Relaxed structures: Lu4Hf3O12

Films of Lu4Hf3O12 were cut with (001), (010), (100) or (110) faces. Each has the bulk's composition, and bare surfaces. Indices refer to the conventional cell of the ordered crystal (P-1). The in-plane lattice was held at the bulk's, and all atoms relaxed.

Lu4Hf3O12 (P-1), relaxed in r2SCAN+D3(BJ)-ATM:
{"group": "P-1", "cell": {"a": 6.227, "b": 6.249, "c": 6.421, "alpha": 99.84, "beta": 98.77, "gamma": 99.48}, "sites": [["Hf", "1a", 0, 0, 0], ["Hf", "2i", 0.1506, 0.6042, 0.3285], ["Lu", "2i", 0.3062, 0.1349, 0.6113], ["Lu", "2i", 0.3882, 0.6984, 0.866], ["O", "2i", 0.0288, 0.6768, 0.8876], ["O", "2i", 0.0819, 0.919, 0.3079], ["O", "2i", 0.1721, 0.4267, 0.5734], ["O", "2i", 0.3159, 0.0698, 0.9412], ["O", "2i", 0.4144, 0.5808, 0.1787], ["O", "2i", 0.415, 0.8116, 0.5679]]}

The (001) surface of Lu4Hf3O12 (P-1), 12.4 Å film, relaxed in HSE06:
38
Lattice="6.2451 -0.0018 0 -1.0368 6.1835 0 0 0 24.5695" pbc="T T F"
O 4.179 1.643 6.48
O 5.448 4.354 6.723
Lu 5.288 0.026 6.884
O 1.202 0.586 7.372
Hf 0.779 4.892 7.746
O 2.787 4.736 7.764
Lu 4.31 2.931 8.029
O 5.336 0.752 8.927
O 0.274 3.258 8.866
Hf 1.009 1.412 9.239
O 2.958 1.881 9.537
O 0.68 5.616 9.737
Lu 2.92 5.804 10.081
O 4.37 4.193 10.302
O 0.725 2.134 11.18
Hf -0.031 4.08 11.156
Lu 3.151 2.664 11.567
O 4.146 0.684 11.911
O 2.012 4.483 11.853
O 5.043 3.142 12.658
O -0.105 5.528 12.716
Lu 6.038 1.161 13.002
O 2.219 1.693 13.389
Hf 1.938 5.93 13.413
O 3.782 5.816 14.268
Lu 5.233 4.204 14.488
O 1.228 4.394 14.833
O -0.014 1.946 15.032
Hf 1.935 2.415 15.33
O 3.853 3.073 15.642
O 2.67 0.568 15.704
Lu 4.879 0.894 16.541
Hf 1.129 5.119 16.823
O -0.88 5.274 16.806
O 1.742 3.241 17.198
Lu 3.901 3.799 17.685
O 2.704 5.654 17.847
O 5.01 2.182 18.09

The (001) surface of Lu4Hf3O12 (P-1), 12.4 Å film, relaxed in PBEsol:
38
Lattice="6.214 0 0 -1.0299 6.1533 0 0 0 24.5695" pbc="T T F"
O 4.153 1.633 6.524
O 5.43 4.327 6.741
Lu 5.262 0.025 6.94
O 1.197 0.599 7.383
O 2.789 4.702 7.792
Hf 0.783 4.879 7.767
Lu 4.304 2.926 8.062
O 0.265 3.257 8.9
O 5.31 0.746 8.959
Hf 1.012 1.412 9.254
O 2.96 1.87 9.552
O 0.677 5.596 9.754
Lu 2.898 5.773 10.101
O 4.339 4.172 10.305
O 0.731 2.117 11.196
Hf -0.029 4.053 11.158
Lu 3.136 2.653 11.565
O 4.134 0.684 11.913
O 2.007 4.463 11.854
O 5.01 3.125 12.656
O -0.107 5.499 12.715
Lu 6.008 1.156 13.005
O 2.2 1.692 13.373
Hf 1.93 5.909 13.412
O 3.775 5.791 14.265
Lu 5.217 4.19 14.469
O 1.224 4.367 14.815
O -0.03 1.939 15.018
Hf 1.919 2.397 15.315
O 3.834 3.064 15.611
O 2.666 0.552 15.669
Lu 4.84 0.883 16.508
Hf 1.117 5.083 16.803
O 5.325 5.261 16.777
O 1.733 3.21 17.187
Lu 3.883 3.784 17.63
O 2.685 5.636 17.829
O 4.992 2.176 18.045

The (001) surface of Lu4Hf3O12 (P-1), 12.4 Å film, relaxed in r2SCAN:
38
Lattice="6.2366 -0.0004 0 -1.034 6.173 0 0 0 24.5695" pbc="T T F"
O 4.163 1.636 6.505
O 5.443 4.344 6.725
Lu 5.278 0.026 6.909
O 1.201 0.592 7.372
Hf 0.781 4.886 7.748
O 2.791 4.722 7.778
Lu 4.31 2.931 8.045
O 5.33 0.747 8.943
O 0.271 3.256 8.873
Hf 1.012 1.412 9.244
O 2.961 1.878 9.542
O 0.68 5.608 9.744
Lu 2.913 5.791 10.087
O 4.361 4.184 10.299
O 0.726 2.128 11.187
Hf -0.032 4.073 11.157
Lu 3.147 2.658 11.567
O 4.149 0.683 11.908
O 2.015 4.473 11.857
O 5.029 3.138 12.661
O -0.108 5.521 12.712
Lu 6.03 1.162 13.002
O 2.215 1.694 13.382
Hf 1.939 5.921 13.412
O 3.782 5.81 14.271
Lu 5.231 4.203 14.482
O 1.227 4.386 14.825
O -0.02 1.943 15.028
Hf 1.929 2.409 15.325
O 3.848 3.074 15.626
O 2.67 0.565 15.697
Lu 4.868 0.89 16.524
Hf 1.126 5.108 16.821
O 5.352 5.272 16.792
O 1.74 3.229 17.197
Lu 3.899 3.795 17.661
O 2.701 5.65 17.844
O 5.014 2.184 18.065

The (010) surface of Lu4Hf3O12 (P-1), 12.1 Å film, relaxed in HSE06:
38
Lattice="6.4554 0.0059 0 -0.9486 6.1726 0 0 0 24.1823" pbc="T T F"
O 4.472 1.421 6.458
O 5.527 4.332 6.589
Hf 4.586 6.105 7.014
O 1.067 0.54 7.2
Lu 0.986 4.742 7.438
O 3.146 4.735 7.744
Lu 4.603 2.911 7.972
O 0.35 3.084 8.649
O 5.574 0.602 8.911
Hf 1.111 1.267 9.145
O 3.06 1.842 9.521
O 0.94 5.525 9.499
Lu 3.111 5.601 9.934
O 4.545 3.944 10.121
Lu 0.135 3.97 10.886
O 0.677 1.813 11.069
Hf 3.492 2.606 11.411
O 2.302 4.258 11.614
O 4.437 0.657 11.677
O 5.232 2.988 12.505
O -0.037 5.554 12.568
Hf 6.177 1.04 12.771
O 2.536 1.826 13.113
Lu 2.13 5.842 13.297
O 4.176 5.874 14.061
Lu 5.609 4.217 14.248
O 0.154 1.797 14.661
O 1.325 4.287 14.683
Hf 2.102 2.372 15.038
O 4.095 3.043 15.271
O 2.864 0.555 15.533
Lu 5.066 0.735 16.21
O 5.575 5.083 16.438
Lu 1.279 5.07 16.744
O 2.147 3.1 16.982
Hf 4.134 3.713 17.168
O 3.194 5.486 17.593
O 5.197 2.225 17.724

The (010) surface of Lu4Hf3O12 (P-1), 12.1 Å film, relaxed in PBEsol:
38
Lattice="6.408 0 0 -0.9472 6.1414 0 0 0 24.1823" pbc="T T F"
O 4.422 1.414 6.487
O 5.485 4.298 6.602
Hf 4.543 6.069 7.047
O 1.066 0.549 7.21
Lu 0.974 4.729 7.463
O 3.119 4.695 7.775
Lu 4.574 2.895 7.993
O 0.338 3.082 8.666
O 5.534 0.598 8.941
Hf 1.112 1.269 9.15
O 3.06 1.823 9.517
O 0.925 5.495 9.513
Lu 3.078 5.565 9.949
O 4.505 3.927 10.128
Lu 0.128 3.948 10.894
O 0.696 1.816 11.076
Hf 3.454 2.585 11.408
O 2.277 4.241 11.627
O 4.407 0.646 11.681
O 5.188 2.971 12.501
O -0.038 5.518 12.556
Hf 6.141 1.033 12.775
O 2.491 1.801 13.106
Lu 2.112 5.812 13.289
O 4.142 5.832 14.055
Lu 5.569 4.194 14.234
O 0.126 1.795 14.665
O 1.315 4.265 14.669
Hf 2.075 2.349 15.032
O 4.061 3.02 15.242
O 2.849 0.536 15.516
Lu 5.021 0.723 16.189
O 5.529 5.064 16.407
Lu 1.265 5.03 16.719
O 2.121 3.069 16.972
Hf 4.105 3.69 17.135
O 3.162 5.461 17.58
O 5.173 2.204 17.696

The (010) surface of Lu4Hf3O12 (P-1), 12.1 Å film, relaxed in r2SCAN:
38
Lattice="6.4389 0.0027 0 -0.9492 6.164 0 0 0 24.1823" pbc="T T F"
O 4.445 1.417 6.473
O 5.508 4.319 6.594
Hf 4.567 6.094 7.026
O 1.067 0.546 7.201
Lu 0.979 4.74 7.448
O 3.131 4.72 7.759
Lu 4.589 2.905 7.983
O 0.344 3.087 8.656
O 5.558 0.602 8.923
Hf 1.113 1.272 9.145
O 3.062 1.839 9.516
O 0.93 5.519 9.508
Lu 3.097 5.591 9.939
O 4.531 3.944 10.123
Lu 0.13 3.966 10.89
O 0.686 1.818 11.072
Hf 3.476 2.6 11.412
O 2.291 4.253 11.621
O 4.429 0.651 11.676
O 5.214 2.984 12.506
O -0.037 5.543 12.561
Hf 6.167 1.035 12.77
O 2.517 1.814 13.11
Lu 2.124 5.83 13.293
O 4.162 5.855 14.059
Lu 5.596 4.208 14.243
O 0.142 1.794 14.666
O 1.324 4.278 14.675
Hf 2.091 2.361 15.038
O 4.085 3.033 15.259
O 2.86 0.545 15.526
Lu 5.053 0.73 16.199
O 5.562 5.079 16.424
Lu 1.275 5.057 16.735
O 2.137 3.086 16.981
Hf 4.127 3.705 17.156
O 3.185 5.481 17.589
O 5.198 2.218 17.709

The (100) surface of Lu4Hf3O12 (P-1), 12.0 Å film, relaxed in HSE06:
38
Lattice="6.2698 -0.0064 0 -1.1029 6.3605 0 0 0 24.0215" pbc="T T F"
O 5.181 4.346 6.54
O 4.215 1.64 6.566
Lu 4.217 6.267 6.835
O 1.121 0.44 7.091
Lu 0.773 4.818 7.433
O 2.883 4.678 7.758
Hf 4.324 3.045 7.865
O 0.095 3.029 8.525
O 5.456 0.334 8.935
Hf 1.088 1.243 8.969
O 2.962 1.966 9.142
O 0.898 5.657 9.463
Hf 2.978 5.56 9.919
O 4.319 4.051 9.987
O 0.862 1.897 10.903
Lu 0.046 3.964 10.852
Lu 3.17 2.445 11.315
O 4.267 0.466 11.5
O 2.157 4.367 11.491
O 5.092 2.964 12.522
O -0.171 5.43 12.531
Lu -0.081 0.991 12.707
O 2.227 1.54 13.119
Lu 1.941 5.834 13.17
O 3.937 5.74 14.034
Hf 5.278 4.23 14.102
O 1.088 4.14 14.559
O 0.127 1.471 14.88
Hf 2.001 2.194 15.053
O 3.903 3.096 15.086
O 2.994 0.408 15.497
Hf 5.035 0.386 16.156
O 5.373 5.113 16.264
Lu 1.213 4.979 16.588
O 1.968 2.997 16.93
Lu 4.039 3.524 17.187
O 5.144 1.79 17.456
O 3.075 5.445 17.481

The (100) surface of Lu4Hf3O12 (P-1), 12.0 Å film, relaxed in PBEsol:
38
Lattice="6.2389 0 0 -1.0911 6.3144 0 0 0 24.0215" pbc="T T F"
O 4.185 1.618 6.586
O 5.172 4.309 6.552
Lu 4.207 6.219 6.874
O 1.122 0.444 7.102
Lu 0.781 4.789 7.452
O 2.88 4.637 7.778
Hf 4.321 3.021 7.888
O 0.112 3.018 8.548
O 5.437 0.337 8.955
Hf 1.095 1.233 8.984
O 2.982 1.912 9.17
O 0.883 5.602 9.476
Hf 2.957 5.527 9.932
O 4.297 4.018 9.998
O 0.863 1.885 10.915
Lu 0.048 3.929 10.856
Lu 3.16 2.431 11.315
O 4.257 0.469 11.512
O 2.148 4.338 11.503
O 5.059 2.946 12.51
O -0.162 5.391 12.518
Lu -0.083 0.985 12.707
O 2.214 1.53 13.106
Lu 1.938 5.801 13.166
O 3.928 5.712 14.023
Hf 5.268 4.203 14.09
O 1.103 4.128 14.545
O 0.095 1.503 14.851
Hf 1.982 2.182 15.038
O 3.879 3.078 15.066
O 2.965 0.398 15.473
Hf 4.995 0.394 16.133
O 5.345 5.093 16.244
Lu 1.205 4.94 16.569
O 1.956 2.971 16.919
Lu 4.018 3.511 17.147
O 5.131 1.798 17.436
O 3.053 5.421 17.47

The (100) surface of Lu4Hf3O12 (P-1), 12.0 Å film, relaxed in r2SCAN:
38
Lattice="6.259 -0.0032 0 -1.0978 6.3446 0 0 0 24.0215" pbc="T T F"
O 5.183 4.328 6.539
O 4.202 1.626 6.571
Lu 4.217 6.245 6.846
O 1.124 0.441 7.092
Lu 0.78 4.807 7.438
O 2.884 4.658 7.76
Hf 4.326 3.032 7.87
O 0.107 3.025 8.533
O 5.448 0.337 8.938
Hf 1.094 1.238 8.974
O 2.975 1.942 9.154
O 0.892 5.635 9.469
Hf 2.973 5.551 9.925
O 4.315 4.043 9.992
O 0.86 1.89 10.908
Lu 0.049 3.951 10.851
Lu 3.169 2.442 11.317
O 4.267 0.468 11.504
O 2.156 4.355 11.501
O 5.078 2.958 12.518
O -0.168 5.42 12.52
Lu -0.084 0.988 12.705
O 2.225 1.54 13.114
Lu 1.939 5.824 13.17
O 3.932 5.728 14.029
Hf 5.274 4.22 14.096
O 1.096 4.14 14.552
O 0.111 1.488 14.867
Hf 1.992 2.192 15.048
O 3.897 3.09 15.084
O 2.979 0.405 15.488
Hf 5.018 0.395 16.151
O 5.363 5.113 16.261
Lu 1.207 4.968 16.584
O 1.961 2.989 16.93
Lu 4.03 3.526 17.176
O 5.142 1.801 17.45
O 3.064 5.443 17.482

The (110) surface of Lu4Hf3O12 (P-1), 7.8 Å film, relaxed in HSE06:
38
Lattice="9.5542 -0.0095 0 -0.0844 6.4549 0 0 0 20.3373" pbc="T T F"
O 6.091 4.665 5.986
Lu 4.058 4.753 6.708
O 3.524 0.359 6.766
O 6.595 1.053 7.31
O 2.022 4.555 7.35
Hf 7.012 5.533 7.415
Lu 1.571 0.09 7.97
O 8.811 6.311 8.069
Hf 4.689 1.136 8.226
O 4.015 3.073 8.198
O 0.735 2.19 8.252
O 5.248 5.536 8.452
Lu 8.141 1.96 8.59
O 7.512 4.103 8.902
Hf 2.08 3.424 9.049
O 3.122 0.624 9.425
O 5.9 1.869 9.799
O 1.18 5.168 9.759
Lu 5.495 3.981 10.038
Lu 8.699 5.496 10.299
O 8.379 1.153 10.538
O 3.461 4.318 10.578
O 1.603 2.408 10.912
Hf 2.56 6.063 11.288
O 6.683 5.374 11.435
Lu 6.138 1.062 11.747
O 8.947 3.941 11.885
O 3.99 0.841 12.085
Hf 0.035 1.895 12.111
O 0.626 6.413 12.139
O 5.384 3.165 12.268
Lu 3.154 2.942 12.367
Hf 7.182 3.944 12.922
O 7.684 1.969 13.028
O 2.619 4.931 12.987
O 1.201 2.672 13.571
Lu 0.582 4.733 13.629
O 8.104 4.812 14.351

The (110) surface of Lu4Hf3O12 (P-1), 7.8 Å film, relaxed in PBEsol:
38
Lattice="9.5046 0 0 -0.0776 6.4075 0 0 0 20.3373" pbc="T T F"
O 6.053 4.631 5.999
Lu 4.04 4.735 6.726
O 3.492 0.372 6.772
O 6.564 1.061 7.308
O 2.002 4.52 7.348
Hf 6.977 5.495 7.432
Lu 1.563 0.093 7.99
O 8.776 6.268 8.088
Hf 4.666 1.144 8.224
O 4.008 3.078 8.205
O 0.72 2.173 8.257
O 5.214 5.503 8.465
Lu 8.094 1.95 8.602
O 7.475 4.075 8.918
Hf 2.077 3.396 9.046
O 3.104 0.641 9.43
O 5.881 1.862 9.798
O 1.181 5.134 9.758
Lu 5.475 3.957 10.049
Lu 8.656 5.464 10.288
O 8.327 1.151 10.539
O 3.444 4.287 10.579
O 1.599 2.373 10.907
Hf 2.548 6.025 11.291
O 6.655 5.346 11.419
Lu 6.114 1.064 11.735
O 8.916 3.919 11.872
O 3.983 0.841 12.081
Hf 0.037 1.87 12.113
O 0.617 6.343 12.132
O 5.354 3.154 12.25
Lu 3.14 2.921 12.347
Hf 7.154 3.926 12.905
O 7.644 1.953 13.029
O 2.624 4.901 12.99
O 1.212 2.641 13.565
Lu 0.586 4.686 13.611
O 8.077 4.79 14.338

The (110) surface of Lu4Hf3O12 (P-1), 7.8 Å film, relaxed in r2SCAN:
38
Lattice="9.5379 -0.0041 0 -0.0806 6.4384 0 0 0 20.3373" pbc="T T F"
O 6.08 4.648 5.993
Lu 4.054 4.747 6.716
O 3.513 0.365 6.766
O 6.585 1.059 7.306
O 2.014 4.542 7.346
Hf 7.003 5.519 7.422
Lu 1.566 0.089 7.976
O 8.804 6.295 8.074
Hf 4.682 1.142 8.224
O 4.017 3.078 8.201
O 0.729 2.183 8.253
O 5.237 5.526 8.461
Lu 8.124 1.96 8.593
O 7.503 4.091 8.911
Hf 2.078 3.412 9.047
O 3.113 0.634 9.426
O 5.894 1.867 9.802
O 1.179 5.154 9.758
Lu 5.49 3.974 10.045
Lu 8.686 5.486 10.292
O 8.363 1.155 10.536
O 3.459 4.311 10.579
O 1.606 2.393 10.911
Hf 2.559 6.053 11.29
O 6.673 5.37 11.426
Lu 6.132 1.062 11.744
O 8.938 3.935 11.876
O 3.99 0.843 12.085
Hf 0.037 1.884 12.113
O 0.621 6.387 12.136
O 5.372 3.166 12.263
Lu 3.152 2.937 12.362
Hf 7.173 3.942 12.915
O 7.671 1.963 13.031
O 2.624 4.923 12.991
O 1.205 2.661 13.572
Lu 0.584 4.718 13.622
O 8.096 4.812 14.344

The (110) surface of Lu4Hf3O12 (P-1), 7.8 Å film, relaxed in r2SCAN+D3(BJ)-ATM:
38
Lattice="9.5144 -0.0033 0 -0.0799 6.4198 0 0 0 20.3373" pbc="T T F"
O 6.067 4.625 5.993
Lu 4.041 4.73 6.712
O 3.501 0.367 6.763
O 6.57 1.058 7.298
O 2.005 4.523 7.345
Hf 6.987 5.5 7.42
Lu 1.56 0.089 7.975
O 8.782 6.276 8.078
Hf 4.672 1.14 8.221
O 4.011 3.074 8.203
O 0.723 2.177 8.255
O 5.224 5.511 8.459
Lu 8.1 1.956 8.596
O 7.485 4.079 8.913
Hf 2.075 3.398 9.051
O 3.103 0.64 9.424
O 5.883 1.859 9.798
O 1.178 5.138 9.758
Lu 5.477 3.964 10.044
Lu 8.665 5.471 10.294
O 8.339 1.155 10.54
O 3.45 4.299 10.579
O 1.604 2.378 10.913
Hf 2.552 6.04 11.287
O 6.657 5.355 11.424
Lu 6.121 1.059 11.741
O 8.917 3.924 11.878
O 3.984 0.841 12.083
Hf 0.035 1.878 12.116
O 0.616 6.364 12.134
O 5.359 3.159 12.26
Lu 3.147 2.929 12.362
Hf 7.154 3.934 12.917
O 7.652 1.956 13.039
O 2.623 4.915 12.992
O 1.206 2.651 13.575
Lu 0.587 4.707 13.625
O 8.075 4.81 14.344
